Relaxed structures: Fd-3m Ge(111) on Fm-3m HfO2(111)

3 cells of Ge(111) on 4 of HfO2(111), with [11-2] along [10-1]; the film is strained by +2.8% and +2.8% in the plane and −1.4% along its normal. The learned potential PET-MAD placed the film on the substrate, for up to three pairs of terminations. DFT then relaxed up to 6 Å on each side of the interface, with the rest of the substrate held and the rest of the film rigid, and the same atoms of each slab alone.

The strained slab of Fd-3m Ge(111) alone (Ge42H3), relaxed in r2SCAN+rVV10:
45
Lattice="7.1247 0 0 -3.5624 6.1702 0 0 0 35.84" pbc="T T F"
Ge 1.816 1.617 6.861
Ge -1.745 3.675 7.737
Ge 1.818 5.731 7.739
Ge 4.058 1.62 8.079
Ge 0.698 3.559 8.079
Ge -2.864 5.85 8.081
Ge 4.2 1.621 10.581
Ge 0.633 3.68 10.58
Ge -2.928 5.734 10.581
Ge -0.557 1.622 11.359
Ge 3.013 3.683 11.358
Ge -0.549 5.731 11.359
Ge -0.547 1.623 13.825
Ge 3.015 3.68 13.825
Ge -0.547 5.737 13.825
Ge 1.827 1.623 14.595
Ge -1.735 3.68 14.595
Ge 1.827 5.737 14.595
Ge 1.828 1.623 17.047
Ge -1.735 3.68 17.047
Ge 1.828 5.737 17.047
Ge 4.202 1.623 17.817
Ge 0.64 3.68 17.817
Ge -2.923 5.737 17.817
Ge 4.203 1.623 20.269
Ge 0.64 3.68 20.269
Ge -2.922 5.737 20.269
Ge -0.548 1.623 21.039
Ge 3.015 3.68 21.039
Ge -0.548 5.737 21.039
Ge -0.542 1.625 23.491
Ge 3.021 3.682 23.491
Ge -0.542 5.738 23.491
Ge 1.834 1.625 24.267
Ge -1.729 3.682 24.267
Ge 1.834 5.738 24.267
Ge 1.832 1.625 26.717
Ge -1.73 3.682 26.717
Ge 1.832 5.739 26.717
Ge 4.208 1.626 27.448
Ge 0.645 3.683 27.448
Ge -2.917 5.74 27.448
H 4.21 1.626 28.992
H 0.647 3.683 28.992
H -2.915 5.739 28.992
